Relaxed structures from a DFT study of interstitial H in amorphous InGaZnO4 (cooled at 270 K/ps)

They can include metastable forms and reference structures, such as a clean host or a free molecule. Learned potentials proposed many of the starting structures, and made any amorphous part.

A periodic cell (Ga24HIn24O96Zn24, charge +1), relaxed in HSE06:
169
Lattice="13.0541 0 0 0 13.0541 0 0 0 13.0541" pbc="T T T"
O 9.7 2.026 0.231
O 11.182 4.236 0.218
O 4.273 11.775 0.424
In 4.717 6.914 0.483
O 10.014 11.759 0.454
O 9.649 8.2 0.772
O 7.17 10.28 0.768
O 0.031 2.443 1.029
Zn 6.692 4.63 1.037
O 0.299 12.191 0.995
In 2.453 12.74 0.986
Zn 3.732 3.47 1.059
O 4.791 9.073 1.057
Ga 11.223 2.632 1.247
Zn 9.372 0.35 1.258
O 2.185 9.906 1.3
In 9.123 10.129 1.33
O 8.743 4.919 1.396
Ga 0.4 10.111 1.605
Zn 6.6 1.617 1.723
O 3.039 1.679 1.733
O 6.253 6.352 1.816
Zn 12.328 6.978 1.778
O 5.654 3.26 1.991
O 0.478 5.228 2.001
Zn 9.354 6.721 1.989
In 5.526 10.959 2.09
O 3.201 7.093 2.308
Ga 3.377 8.917 2.314
O 11.001 0.735 2.4
O 12.855 8.62 2.542
Ga 12.496 12.811 2.537
O 5.697 0.045 2.589
O 8.251 1.135 2.657
In 1.394 2.534 2.661
O 2.88 4.193 2.809
Ga 2.032 5.836 2.89
O 2.877 12.29 2.926
O 11.001 3.296 2.99
Zn 9.227 4.304 3.133
O 11.007 6.326 3.096
O 9.855 9.958 3.212
O 12.857 11.108 3.239
Zn 4.006 0.707 3.366
O 4.266 9.923 3.53
Zn 4.714 3.743 3.618
Ga 6.638 6.414 3.573
O 0.534 0.725 3.69
O 7.007 10.869 3.715
In 12.371 4.793 3.804
O 8.457 6.203 3.763
In 9.904 1.563 4.087
In 11.734 9.389 4.094
Zn 1.485 11.966 4.097
In 7.048 13.053 4.214
O 0.988 6.229 4.383
O 5.438 5.292 4.461
O 0.777 3.266 4.6
O 6.109 7.869 4.557
O 3.994 2.198 4.703
Ga 9.169 10.83 4.671
O 9.049 12.669 4.701
O 9.044 3.362 4.776
Ga 6.523 9.593 4.987
In 9.986 6.467 5.198
Zn 3.47 10.058 5.275
Zn 12.963 1.618 5.37
O 5.197 12.787 5.431
O 6.888 1.887 5.463
In 4.455 6.833 5.472
O 2.91 8.133 5.519
O 11.456 5.051 5.634
O 10.868 8.259 5.611
H 1.041 9.887 5.629
O 10.904 10.872 5.578
Ga 1.228 7.451 5.731
O 0.344 9.14 5.652
O 1.901 11.12 5.726
O 11.143 1.436 5.895
O 8.153 9.87 5.871
In 2.502 3.095 5.952
Ga 5.263 1.437 6.148
Ga 7.93 3.239 6.195
O 3.339 5.053 6.314
O 5.199 9.893 6.258
Zn 10.584 12.569 6.416
O 1.343 1.248 6.747
Zn 5.082 4.433 6.849
O 6.906 4.566 6.875
O 8.947 6.896 6.943
Zn 9.404 8.776 6.901
Zn 12.084 10.117 6.929
Zn 5.201 11.759 7.053
Zn 1.179 12.329 7.076
O 9.189 0.436 7.344
O 4.375 2.616 7.288
In 12.579 4.777 7.268
O 0.871 6.557 7.328
O 5.257 6.838 7.401
O 12.242 12.142 7.609
Ga 10.369 1.872 7.747
O 1.356 3.721 7.72
O 8.996 3.153 7.777
O 5.969 0.482 7.93
In 7.253 6.431 7.908
Zn 2.456 5.469 8.035
In 4.965 8.8 8.164
O 11.797 3.054 8.286
Ga 1.243 2.007 8.498
Zn 7.81 13.021 8.467
O 12.608 9.25 8.572
O 4.687 10.834 8.638
O 9.703 9.676 8.686
O 1.824 11.682 8.719
O 6.961 8.463 8.813
O 3.091 8.375 8.93
Zn 12.962 7.301 8.974
O 11.961 5.68 9.063
In 4.806 1.631 9.184
Ga 12.056 12.839 9.336
O 10.599 0.914 9.435
O 2.787 1.678 9.489
Ga 8.481 3.69 9.469
In 1.696 9.793 9.46
O 7.492 5.211 9.589
Ga 8.075 9.701 9.569
O 7.407 11.45 9.59
O 0.41 0.914 9.748
Ga 11.218 9.744 9.71
O 3.001 5.469 9.839
Ga 11.676 4.079 9.895
Ga 5.61 11.374 10.085
O 7.965 2.063 10.326
O 11.74 11.355 10.435
In 2.476 12.746 10.36
Zn 2.835 7.253 10.531
O 0.873 8.067 10.542
O 10.006 3.727 10.633
O 4.739 12.941 10.59
O 5.194 2.988 10.679
O 12.948 3.647 11.105
O 11.146 8.485 11.067
O 2.309 10.785 11.2
In 10.056 1.646 11.278
In 3.558 4.177 11.28
Zn 7.303 6.019 11.336
O 8.377 9.183 11.358
O 5.466 10.116 11.403
Ga 6.752 2.622 11.633
O 9.244 6.196 11.797
O 11.838 0.734 12.002
In 0.579 1.869 11.982
Ga 9.635 7.931 11.997
Ga 12.805 8.287 11.987
O 2.114 0.546 12.196
O 6.349 7.396 12.218
O 7.542 4.149 12.301
O 3.297 7.776 12.258
Ga 6.728 9.181 12.378
Zn 5.184 0.022 12.492
In 3.564 9.852 12.513
In 11.867 11.781 12.513
O 2.064 3.647 12.623
Ga 9.452 4.59 12.722
O 6.48 1.298 12.846
O 12.731 6.766 12.949
In 0.19 4.719 12.956
O 4.594 4.86 12.958
O 12.624 9.84 12.983

A periodic cell (Ga24HIn24O96Zn24, charge +1), relaxed in r2SCAN:
169
Lattice="13.0541 0 0 0 13.0541 0 0 0 13.0541" pbc="T T T"
O 11.153 4.302 0.248
O 9.809 1.932 0.33
O 4.294 11.788 0.264
In 4.652 6.799 0.371
O 10.029 11.713 0.429
O 7.126 10.303 0.725
Zn 3.433 3.506 0.838
O 9.649 8.177 0.787
Zn 6.662 4.489 0.928
O 0.075 2.457 1.109
O 2.161 9.892 1.138
In 2.493 12.563 1.142
Ga 11.286 2.705 1.238
O 0.328 12.089 1.16
O 4.721 9.146 1.251
In 9.074 10.121 1.345
Zn 9.639 0.249 1.422
O 8.68 4.875 1.363
O 3.009 1.633 1.544
Zn 6.929 1.64 1.556
Ga 0.404 10.057 1.578
Zn 12.239 6.912 1.713
O 5.922 6.007 1.907
Zn 9.373 6.655 1.947
O 3.039 6.949 1.907
O 0.375 5.227 1.982
In 5.398 11.123 2.021
O 5.701 3.172 2.15
Ga 3.171 8.777 2.21
O 12.844 8.529 2.439
O 5.787 0.247 2.462
O 11.127 0.382 2.737
O 8.402 1.156 2.654
O 2.876 4.229 2.671
Zn 4.517 1.655 2.83
Ga 1.929 5.846 2.824
In 1.534 2.381 2.878
O 3.372 11.789 2.893
Ga 12.722 12.598 2.881
O 10.941 3.218 2.985
Zn 9.112 4.187 3.093
Zn 4.743 4.631 3.065
O 10.968 6.282 3.096
O 9.954 10.013 3.192
O 0.156 10.869 3.401
Ga 6.632 6.626 3.503
O 6.824 11.031 3.613
O 8.386 6.209 3.694
O 0.755 0.632 3.847
In 12.348 4.716 3.814
O 6.187 8.307 3.984
O 3.049 8.914 3.996
In 11.838 9.283 4.086
In 7.051 0.053 4.153
In 9.999 1.523 4.166
O 3.276 1.81 4.337
O 0.985 6.276 4.355
O 5.199 5.854 4.472
Zn 3.281 12.894 4.479
O 0.686 3.273 4.635
Zn 1.814 10.323 4.55
Ga 9.415 10.921 4.687
O 8.989 3.319 4.767
O 9.023 12.693 4.762
Ga 6.686 9.787 4.958
In 9.96 6.458 5.13
In 4.447 7.811 5.185
Zn 13.01 1.569 5.422
O 6.856 1.785 5.505
O 5.163 12.67 5.473
O 11.36 4.993 5.615
O 10.889 8.239 5.599
O 0.456 9.16 5.564
O 11.094 10.935 5.552
Ga 1.093 7.425 5.783
O 8.297 9.953 5.8
O 2.49 11.651 5.803
O 11.189 1.43 5.986
In 2.551 2.905 6.022
O 5.234 9.627 6.105
Ga 7.866 3.201 6.187
O 3.235 4.824 6.273
Zn 5.065 5.033 6.328
O 2.79 7.79 6.427
Ga 5.535 1.065 6.533
Zn 10.695 12.542 6.533
Zn 4.269 11.288 6.626
O 6.808 4.542 6.763
O 1.267 1.31 6.932
O 8.915 6.938 6.856
Zn 9.478 8.79 6.891
Zn 12.332 10.122 6.851
O 5.386 6.958 7.108
Zn 1.245 12.418 7.087
O 4.171 2.097 7.178
In 12.459 4.737 7.282
O 0.669 6.497 7.346
O 9.25 0.372 7.402
H 2.853 7.915 7.427
O 12.343 12.111 7.656
Ga 10.368 1.845 7.786
O 8.964 3.127 7.771
O 1.228 3.77 7.779
Zn 2.4 5.396 7.91
In 7.272 6.358 7.854
O 6.16 0.602 8.22
In 5.114 8.772 8.182
O 11.754 3.016 8.38
O 12.655 9.231 8.548
O 4.731 10.802 8.456
Zn 7.93 13.017 8.621
Ga 1.168 2.155 8.661
O 9.723 9.699 8.657
O 1.954 11.642 8.673
O 3.153 8.356 8.878
O 7.042 8.366 8.894
Zn 12.883 7.233 9.004
O 11.796 5.671 9.103
In 4.625 1.627 9.178
In 1.672 9.737 9.405
Ga 12.114 12.814 9.383
O 10.647 0.871 9.49
Ga 8.488 3.64 9.482
O 7.518 5.185 9.573
Ga 8.111 9.694 9.579
O 7.418 11.423 9.636
O 2.974 5.484 9.718
Ga 11.252 9.754 9.668
O 0.535 0.812 9.808
O 2.697 2.21 9.804
Ga 5.573 11.406 9.931
Ga 11.628 4.081 9.959
O 8.055 1.984 10.348
In 2.351 12.633 10.443
O 5.27 3.028 10.532
Zn 2.833 7.199 10.476
O 0.892 7.986 10.507
O 11.81 11.32 10.458
O 4.572 12.905 10.504
O 9.966 3.716 10.731
In 3.446 3.999 11.021
O 11.162 8.463 11.007
O 12.887 3.558 11.136
O 2.204 10.666 11.197
In 10.106 1.593 11.348
Zn 7.301 6.061 11.285
O 5.465 10.083 11.266
O 8.414 9.188 11.367
Ga 6.749 2.627 11.518
O 9.227 6.218 11.781
Ga 12.82 8.279 11.944
O 11.917 0.69 12.032
Ga 9.676 7.941 12
In 0.654 1.837 12.109
O 3.401 7.812 12.137
O 7.537 4.136 12.246
O 2.119 0.409 12.298
O 6.404 7.391 12.327
Ga 6.746 9.216 12.317
Zn 5.055 0.154 12.392
O 1.999 3.644 12.531
In 3.617 9.86 12.465
In 11.922 11.759 12.573
Ga 9.441 4.597 12.659
O 6.379 1.386 12.788
O 4.545 4.723 12.812
In 0.168 4.719 12.932
O 12.676 6.747 12.883
O 12.599 9.802 12.964

A periodic cell (Ga24HIn24O96Zn24, charge +1), relaxed in HSE06:
169
Lattice="13.0541 0 0 0 13.0541 0 0 0 13.0541" pbc="T T T"
O 9.851 1.928 0.323
O 11.148 4.327 0.254
O 4.284 11.803 0.267
In 4.649 6.782 0.352
O 10.046 11.699 0.435
O 7.137 10.298 0.738
Zn 3.374 3.522 0.819
O 9.636 8.188 0.788
Zn 6.704 4.498 0.968
O 0.07 2.458 1.107
O 2.154 9.857 1.142
In 2.492 12.589 1.132
Ga 11.291 2.737 1.239
O 0.332 12.085 1.167
O 4.719 9.177 1.262
In 9.078 10.127 1.35
Zn 9.673 0.253 1.418
O 8.696 4.874 1.37
O 2.991 1.647 1.543
Zn 6.926 1.628 1.567
Ga 0.405 10.061 1.576
Zn 12.247 6.909 1.72
O 5.923 6.021 1.903
O 3.053 6.942 1.905
O 0.375 5.227 1.973
Zn 9.366 6.664 1.951
In 5.377 11.14 2.025
O 5.728 3.182 2.165
Ga 3.181 8.767 2.209
O 12.776 8.559 2.424
O 5.775 0.258 2.48
O 8.408 1.132 2.646
O 2.873 4.227 2.661
O 11.121 0.349 2.774
Zn 4.512 1.684 2.815
Ga 1.93 5.84 2.808
In 1.531 2.372 2.886
O 3.366 11.813 2.867
Ga 12.728 12.594 2.885
O 10.956 3.209 2.994
Zn 4.74 4.65 3.035
Zn 9.156 4.203 3.109
O 10.958 6.25 3.09
O 9.935 10.043 3.199
O 0.158 10.868 3.405
Ga 6.628 6.629 3.507
O 6.779 11.043 3.619
O 8.381 6.217 3.7
O 0.742 0.643 3.844
In 12.356 4.717 3.815
O 6.192 8.304 3.996
O 3.056 8.914 3.991
In 7.044 0.054 4.149
In 11.821 9.31 4.084
In 9.987 1.504 4.165
O 3.274 1.803 4.334
O 0.99 6.281 4.333
O 5.179 5.87 4.456
Zn 3.291 12.879 4.479
O 0.692 3.278 4.619
Zn 1.804 10.306 4.561
Ga 9.409 10.936 4.704
O 8.987 3.294 4.765
O 8.996 12.698 4.773
Ga 6.68 9.793 4.952
In 9.964 6.468 5.124
In 4.449 7.824 5.176
Zn 13.007 1.589 5.424
O 6.842 1.778 5.503
O 5.16 12.664 5.484
O 11.379 5.028 5.609
O 10.86 8.255 5.566
O 0.443 9.137 5.56
O 11.088 10.932 5.562
Ga 1.093 7.408 5.774
O 8.284 9.962 5.797
O 2.49 11.637 5.805
O 11.184 1.429 5.982
In 2.57 2.878 6.018
O 5.235 9.617 6.105
Ga 7.853 3.196 6.175
O 3.24 4.773 6.31
Zn 5.062 5.06 6.313
O 2.794 7.753 6.412
Ga 5.536 1.054 6.537
Zn 10.745 12.549 6.539
Zn 4.273 11.276 6.628
O 6.812 4.553 6.732
O 8.915 6.928 6.848
O 1.288 1.316 6.923
Zn 9.458 8.786 6.882
Zn 12.342 10.116 6.854
O 5.402 6.962 7.096
Zn 1.273 12.423 7.108
O 4.167 2.062 7.195
In 12.436 4.75 7.294
O 0.663 6.488 7.336
O 9.286 0.33 7.428
H 2.854 7.908 7.401
O 12.37 12.111 7.666
Ga 10.343 1.845 7.787
O 8.908 3.086 7.775
O 1.183 3.758 7.8
In 7.278 6.346 7.839
Zn 2.376 5.363 7.924
O 6.171 0.6 8.218
In 5.118 8.756 8.172
O 11.664 3.075 8.36
O 4.742 10.776 8.456
O 12.66 9.242 8.56
Zn 7.921 12.951 8.578
Ga 1.226 2.142 8.658
O 9.721 9.673 8.668
O 1.97 11.642 8.698
O 7.032 8.35 8.892
O 3.155 8.361 8.86
Zn 12.896 7.247 8.996
O 11.814 5.686 9.118
In 4.656 1.622 9.188
In 1.695 9.74 9.415
Ga 12.124 12.827 9.389
O 10.677 0.905 9.495
Ga 8.481 3.636 9.486
O 7.519 5.186 9.559
Ga 8.107 9.667 9.58
O 7.405 11.389 9.624
O 2.976 5.481 9.728
Ga 11.251 9.758 9.672
O 0.557 0.817 9.791
O 2.734 2.21 9.797
Ga 5.566 11.38 9.935
Ga 11.612 4.094 9.954
O 8.067 2.007 10.384
Zn 2.841 7.207 10.468
O 0.9 8.003 10.507
O 11.794 11.33 10.452
In 2.362 12.63 10.461
O 4.579 12.894 10.496
O 5.273 3.014 10.55
O 9.956 3.736 10.738
In 3.45 3.995 11.012
O 11.163 8.478 11.022
O 12.835 3.544 11.154
O 2.241 10.666 11.194
In 10.125 1.615 11.343
Zn 7.306 6.068 11.277
O 5.468 10.095 11.297
O 8.401 9.176 11.367
Ga 6.757 2.635 11.541
O 9.224 6.233 11.787
Ga 12.826 8.285 11.942
O 11.924 0.67 12.006
Ga 9.675 7.953 12.005
In 0.631 1.84 12.116
O 3.427 7.821 12.13
O 2.086 0.413 12.294
O 7.53 4.152 12.262
O 6.397 7.393 12.33
Ga 6.745 9.216 12.336
Zn 5.095 0.129 12.376
O 1.969 3.652 12.494
In 3.62 9.86 12.485
In 11.92 11.753 12.567
Ga 9.44 4.614 12.655
O 6.397 1.377 12.79
O 4.498 4.728 12.801
In 0.154 4.73 12.916
O 12.703 6.755 12.884
O 12.629 9.818 12.945

A periodic cell (Ga24HIn24O96Zn24, charge +1), relaxed in r2SCAN:
169
Lattice="13.0541 0 0 0 13.0541 0 0 0 13.0541" pbc="T T T"
O 11.204 4.296 0.187
O 9.839 1.95 0.32
O 4.328 11.813 0.253
In 4.689 6.839 0.402
O 9.986 11.769 0.461
O 7.186 10.289 0.631
O 9.66 8.206 0.775
Zn 3.712 3.426 0.939
Zn 6.678 4.587 0.946
In 2.495 12.625 1.012
O 0.05 2.368 1.119
O 0.276 12.201 1.063
Ga 11.289 2.747 1.246
O 4.741 9.206 1.21
O 2.2 10.067 1.164
Zn 9.477 0.316 1.388
O 8.759 4.888 1.359
In 9.094 10.131 1.376
O 3.059 1.59 1.644
Ga 0.429 10.158 1.562
Zn 6.648 1.697 1.7
O 6.277 6.327 1.675
Zn 12.27 6.987 1.708
O 3.073 7.041 1.942
In 5.563 11.067 1.885
O 5.66 3.311 2.02
O 0.373 5.281 1.95
Zn 9.357 6.685 1.951
Ga 3.179 8.872 2.186
O 12.955 8.596 2.419
O 5.742 0.122 2.472
O 2.835 4.241 2.578
O 11.016 0.495 2.687
O 8.29 1.166 2.679
Ga 12.604 12.743 2.719
In 1.565 2.476 2.8
Ga 1.986 5.855 2.756
O 3.22 12.095 2.899
O 10.964 3.28 2.991
Zn 9.149 4.243 3.114
O 11.007 6.404 3.114
O 10.022 10.103 3.212
Zn 4.091 0.748 3.333
O 0.09 11.047 3.337
Ga 6.628 6.443 3.441
O 6.907 10.934 3.544
Zn 4.563 3.9 3.56
O 8.428 6.126 3.723
O 0.72 0.638 3.823
In 12.385 4.772 3.801
O 3.361 9.082 3.94
In 11.921 9.339 4.031
O 6.316 8.101 4.127
In 7.04 13.04 4.135
In 9.932 1.561 4.153
Zn 1.819 12 4.15
O 3.619 2.324 4.342
O 5.205 5.606 4.335
O 1.053 6.183 4.33
O 0.69 3.254 4.604
O 9.067 3.372 4.807
Ga 9.475 10.937 4.758
Ga 6.694 9.711 4.912
O 9.003 12.72 4.871
In 9.994 6.51 5.13
In 4.493 7.657 5.113
Zn 13.016 1.627 5.447
Zn 2.291 9.668 5.431
O 5.262 12.774 5.409
O 6.97 1.797 5.503
O 0.439 8.941 5.51
O 11.435 5.082 5.623
O 10.855 8.354 5.613
O 11.16 10.936 5.613
Ga 1.237 7.236 5.808
O 8.285 9.984 5.795
O 2.391 11.513 5.914
O 11.167 1.414 6.011
In 2.573 2.973 6.043
O 5.211 9.65 6.009
Ga 7.887 3.254 6.176
O 3.238 4.927 6.31
Zn 5.087 5.021 6.323
O 2.844 7.968 6.312
H 8.781 0.146 6.545
Ga 5.568 1.166 6.491
Zn 4.382 11.416 6.47
Zn 10.977 12.517 6.631
O 6.83 4.56 6.795
Zn 12.096 9.567 6.759
O 1.31 1.319 6.904
O 8.957 6.907 6.881
Zn 9.32 8.784 6.925
O 5.392 6.94 7.055
O 4.219 2.188 7.181
Zn 1.195 12.413 7.196
In 12.507 4.771 7.301
O 9.227 0.213 7.42
O 0.748 6.48 7.416
Ga 10.436 1.892 7.764
O 8.951 3.037 7.774
O 1.274 3.787 7.773
In 7.259 6.417 7.857
O 12.393 12.292 7.852
Zn 2.479 5.438 8
In 4.989 8.797 8.042
O 6.242 0.749 8.187
O 4.797 10.889 8.315
O 11.773 3.062 8.382
O 12.641 9.228 8.548
Ga 1.248 2.173 8.648
O 9.721 9.739 8.627
O 7.017 8.488 8.728
O 2.032 11.668 8.714
Zn 7.935 0.21 8.914
O 11.805 5.713 9.102
Zn 12.937 7.247 9.061
O 3.279 8.481 9.139
In 4.685 1.692 9.175
O 10.528 0.906 9.427
In 1.713 9.771 9.441
Ga 8.479 3.651 9.465
O 7.533 5.199 9.548
Ga 8.087 9.761 9.515
Ga 11.243 9.799 9.649
Ga 12.097 12.95 9.565
O 7.441 11.507 9.666
O 0.574 0.918 9.843
O 2.76 2.243 9.789
O 2.97 5.501 9.815
Ga 5.576 11.42 9.843
Ga 11.642 4.131 9.967
O 8.042 1.953 10.33
In 2.407 12.696 10.439
O 0.904 8.043 10.536
O 11.737 11.356 10.479
O 4.624 12.936 10.465
O 5.297 3.028 10.607
Zn 2.899 7.227 10.562
O 9.967 3.727 10.691
O 11.163 8.515 11.005
O 12.939 3.637 11.113
In 3.467 4.01 11.111
O 5.465 10.153 11.23
In 10.078 1.647 11.34
Zn 7.294 6.047 11.285
O 8.414 9.188 11.285
O 2.164 10.755 11.255
Ga 6.771 2.621 11.592
O 11.91 0.682 11.821
O 9.229 6.243 11.772
Ga 12.814 8.339 11.95
Ga 9.673 7.972 11.976
In 0.658 1.899 12.09
O 6.306 7.434 12.122
O 7.586 4.144 12.237
Ga 6.751 9.218 12.212
Zn 5.165 0.116 12.343
O 2.167 0.525 12.251
O 3.322 7.845 12.266
In 3.631 9.895 12.42
O 2.035 3.631 12.623
In 11.847 11.782 12.561
Ga 9.47 4.638 12.668
O 6.486 1.324 12.823
O 4.588 4.778 12.813
In 0.23 4.791 12.909
O 12.663 6.798 12.875
O 12.582 9.851 12.986

A periodic cell (Ga24HIn24O96Zn24, charge +1), relaxed in HSE06:
169
Lattice="13.0541 0 0 0 13.0541 0 0 0 13.0541" pbc="T T T"
O 11.193 4.321 0.191
O 9.874 1.943 0.307
O 4.323 11.828 0.272
In 4.69 6.829 0.391
O 10.007 11.761 0.462
O 7.206 10.287 0.643
O 9.655 8.213 0.772
Zn 3.695 3.441 0.93
Zn 6.69 4.591 0.968
In 2.485 12.638 1.01
O 0.041 2.374 1.111
O 0.265 12.197 1.066
Ga 11.29 2.775 1.241
O 4.747 9.232 1.222
O 2.195 10.047 1.175
Zn 9.504 0.323 1.388
O 8.756 4.891 1.366
In 9.116 10.135 1.368
O 3.03 1.604 1.63
Ga 0.427 10.164 1.557
Zn 6.648 1.685 1.701
O 6.253 6.324 1.688
Zn 12.274 6.984 1.71
O 0.369 5.279 1.938
O 3.066 7.043 1.922
In 5.584 11.076 1.877
O 5.66 3.306 2.012
Zn 9.348 6.691 1.957
Ga 3.193 8.867 2.186
O 12.881 8.627 2.403
O 5.737 0.118 2.486
O 2.825 4.24 2.569
O 11.009 0.473 2.72
O 8.287 1.143 2.681
Ga 1.984 5.853 2.734
Ga 12.604 12.743 2.721
In 1.552 2.482 2.796
O 3.18 12.127 2.891
O 10.968 3.276 2.99
Zn 9.179 4.26 3.129
O 10.996 6.373 3.107
O 10.002 10.125 3.215
Zn 4.075 0.771 3.292
O 0.088 11.053 3.338
Ga 6.622 6.451 3.448
Zn 4.558 3.905 3.546
O 6.879 10.942 3.553
O 8.423 6.134 3.731
O 0.708 0.649 3.818
In 12.388 4.772 3.799
O 3.366 9.069 3.937
In 11.904 9.376 4.03
O 6.314 8.103 4.137
In 7.026 13.038 4.146
In 9.918 1.546 4.153
Zn 1.809 12.019 4.164
O 3.612 2.33 4.336
O 5.199 5.616 4.338
O 1.054 6.176 4.305
O 0.684 3.258 4.583
O 9.062 3.346 4.805
Ga 9.463 10.947 4.767
Ga 6.683 9.717 4.911
O 8.979 12.722 4.888
In 10.001 6.518 5.126
In 4.5 7.671 5.12
Zn 13.014 1.643 5.446
Zn 2.275 9.643 5.419
O 6.952 1.798 5.509
O 0.425 8.917 5.49
O 5.298 12.747 5.45
O 11.45 5.109 5.617
O 10.835 8.365 5.587
O 11.146 10.932 5.621
Ga 1.228 7.216 5.788
O 8.272 9.985 5.788
O 2.38 11.487 5.916
O 11.163 1.41 6.01
In 2.596 2.942 6.05
O 5.209 9.636 6.019
Ga 7.883 3.245 6.174
O 3.255 4.87 6.346
Zn 5.097 5.044 6.318
O 2.834 7.934 6.283
H 8.809 0.123 6.54
Ga 5.585 1.141 6.517
Zn 4.374 11.397 6.475
Zn 10.999 12.514 6.643
Zn 12.092 9.53 6.748
O 6.844 4.566 6.782
O 1.325 1.32 6.895
O 8.959 6.907 6.87
Zn 9.302 8.787 6.92
O 5.412 6.948 7.057
O 4.209 2.126 7.197
Zn 1.21 12.411 7.215
In 12.492 4.776 7.306
O 9.242 0.201 7.418
O 0.742 6.468 7.398
Ga 10.427 1.892 7.758
O 8.929 3.016 7.778
O 1.244 3.772 7.772
In 7.273 6.407 7.845
O 12.406 12.318 7.867
Zn 2.457 5.41 8.006
In 5.015 8.792 8.048
O 6.258 0.763 8.217
O 4.815 10.872 8.325
O 11.726 3.096 8.37
O 12.637 9.23 8.545
Ga 1.281 2.163 8.641
O 9.722 9.726 8.634
O 7.027 8.476 8.733
O 2.034 11.663 8.739
Zn 7.947 0.182 8.904
Zn 12.949 7.258 9.046
O 11.824 5.72 9.107
O 3.294 8.484 9.119
In 4.696 1.692 9.189
O 10.534 0.922 9.427
Ga 8.479 3.646 9.466
O 7.54 5.199 9.536
In 1.747 9.771 9.457
Ga 8.092 9.751 9.521
Ga 11.247 9.801 9.647
Ga 12.101 12.967 9.579
O 7.438 11.491 9.669
O 0.59 0.926 9.836
O 2.778 2.253 9.784
O 2.969 5.5 9.82
Ga 5.576 11.41 9.853
Ga 11.633 4.14 9.961
O 8.054 1.969 10.353
O 0.912 8.063 10.527
O 11.729 11.361 10.473
In 2.409 12.688 10.453
O 4.618 12.929 10.464
O 5.294 3.02 10.624
Zn 2.92 7.237 10.551
O 9.964 3.738 10.688
O 11.166 8.525 11.012
O 12.898 3.628 11.132
In 3.464 4.013 11.104
In 10.095 1.668 11.331
Zn 7.3 6.052 11.276
O 8.411 9.185 11.289
O 5.475 10.169 11.26
O 2.207 10.751 11.256
Ga 6.777 2.626 11.601
O 11.915 0.671 11.791
O 9.229 6.254 11.775
Ga 12.822 8.343 11.943
Ga 9.676 7.979 11.976
In 0.648 1.905 12.089
O 6.318 7.436 12.138
O 7.583 4.151 12.247
Ga 6.757 9.219 12.226
Zn 5.173 0.107 12.337
O 2.128 0.512 12.251
O 3.363 7.86 12.253
In 3.643 9.901 12.445
O 2.014 3.639 12.593
In 11.851 11.781 12.55
Ga 9.461 4.654 12.673
O 6.486 1.323 12.82
O 4.558 4.787 12.799
In 0.219 4.796 12.899
O 12.692 6.805 12.871
O 12.613 9.866 12.961
